Relaxed crystal structures

Ge2TeS2 (Cc), relaxed in r2SCAN+rVV10:
{"group": "Cc", "cell": {"a": 9.668, "b": 14.206, "c": 6.706, "beta": 135.03}, "sites": [["Ge", "4a", 0, 0.0596, 0], ["Ge", "4a", 0.229, 0.2313, 0.1463], ["Te", "4a", 0.3291, 0.4151, -0.0218], ["S", "4a", 0.3203, 0.0742, 0.2941], ["S", "4a", 0.4578, 0.2965, 0.6099]]}

Si2TeS2 (Cc), relaxed in r2SCAN+rVV10:
{"group": "Cc", "cell": {"a": 9.182, "b": 14.162, "c": 6.519, "beta": 134.55}, "sites": [["Si", "4a", 0, 0.0645, 0], ["Si", "4a", 0.2314, 0.2271, 0.142], ["Te", "4a", 0.3336, 0.4207, -0.0178], ["S", "4a", 0.3215, 0.0774, 0.3026], ["S", "4a", 0.4484, 0.2955, 0.59]]}

Sn2TeS2 (Ama2), relaxed in r2SCAN+rVV10:
{"group": "Ama2", "cell": {"a": 5.638, "b": 17.201, "c": 5.779}, "sites": [["Sn", "4b", 0.25, 0.089, 0], ["Sn", "4b", 0.25, 0.2442, 0.4539], ["Te", "4b", 0.25, 0.4224, 0.3571], ["S", "4b", 0.25, 0.1003, 0.4203], ["S", "4b", 0.25, 0.2413, 0.9119]]}

Ge2TeSe2 (Cc), relaxed in r2SCAN+rVV10:
{"group": "Cc", "cell": {"a": 9.468, "b": 14.987, "c": 6.67, "beta": 131.99}, "sites": [["Ge", "4a", 0, 0.0605, 0], ["Ge", "4a", 0.2243, 0.2328, 0.1297], ["Te", "4a", 0.3389, 0.4211, -0.0047], ["Se", "4a", 0.3304, 0.0761, 0.2926], ["Se", "4a", 0.4389, 0.296, 0.5996]]}

Ge2SeS2 (Cc), relaxed in r2SCAN+rVV10:
{"group": "Cc", "cell": {"a": 6.562, "b": 15.525, "c": 5.936, "beta": 110.7}, "sites": [["Ge", "4a", 0, 0.073, 0], ["Ge", "4a", 0.2121, 0.2516, 0.1177], ["Se", "4a", 0.3831, 0.4363, 0.072], ["S", "4a", 0.3366, 0.1091, 0.207], ["S", "4a", 0.3343, 0.3009, 0.5427]]}

Si2TeSe2 (Cc), relaxed in r2SCAN+rVV10:
{"group": "Cc", "cell": {"a": 9.244, "b": 14.811, "c": 6.534, "beta": 132.53}, "sites": [["Si", "4a", 0, 0.0628, 0], ["Si", "4a", 0.2235, 0.2284, 0.1259], ["Te", "4a", 0.3418, 0.4251, -0.0036], ["Se", "4a", 0.3293, 0.0767, 0.3057], ["Se", "4a", 0.4352, 0.2962, 0.5881]]}
